Computed properties of Pd10Au2SeS (I4/mmm)

This crystal was modelled from Pd5AuSe (P4/mmm; itself a constructed crystal) by replacing 50% of the Se by S in an ordered pattern.

We optimised the atoms and lattice with plane-wave r2SCAN in VASP, keeping the symmetry. For comparison we relaxed it with PBEsol (VASP) and the machine-learned potential MACE-MPA-0.

Computing times, on virtual CPUs of a shared Intel Xeon server
Method | k-points | One run
r2SCAN (VASP) | 6×6×6 | not given
r2SCAN (GPAW) | 6×6×6 | 20 min on 8 CPUs
PBEsol (VASP) | 6×6×6 | not given
rSCAN (VASP) | 6×6×6 | not given
MACE-MPA-0 | n/a | under 1 s on 1 CPU
One run is the wall time to compute the 14-atom cell from scratch, at fixed geometry with those k-points, plus any analysis of its bands, orbitals and charges, which differs between methods.

The formation energy's elemental references include the S8 molecule. The density of states is a broadened average over interpolated bands, and can be 20% or more from the value at the Fermi level itself.

The crystal is tetragonal (I4/mmm). Its primitive cell in POSCAR format:
Pd10Au2SeS
1.0
-3.9887 3.9887 0
-3.9887 -3.9887 0
3.9887 0 7.0258
S Se Pd Au
1 1 10 2
Direct
0.25 0.25 0.5
0.75 0.75 0.5
0.9973 0.9973 0.9947
0.5027 0.5027 0.0053
0.3908 0.8988 0.2897
0.8988 0.3908 0.2897
0.6012 0.1092 0.7103
0.1092 0.6012 0.7103
0.8988 0.8988 0.2897
0.3908 0.3908 0.2897
0.1092 0.1092 0.7103
0.6012 0.6012 0.7103
0 0.5 0
0.5 0 0

Property | Method and value
Formation energy (eV/atom) | r2SCAN gives −0.151, PBEsol gives −0.144, MACE-MPA-0 gives −0.119
Volume per atom (Å³) | r2SCAN gives 15.97, PBEsol gives 15.47, MACE-MPA-0 gives 16.29
Bulk modulus (GPa) | MACE-MPA-0 gives 131
Density of states within 0.4 eV of E_F (states/eV per atom) | r2SCAN gives 0.61, PBEsol gives 0.64

It has no band gap in r2SCAN, and the states at the Fermi level are mainly Pd d. VdW-DF2 in the program VASP disagrees on the volume per atom, giving 18.32 Å³.

At 0 K, MACE-MPA-0 finds no imaginary vibration in a supercell of 56 atoms.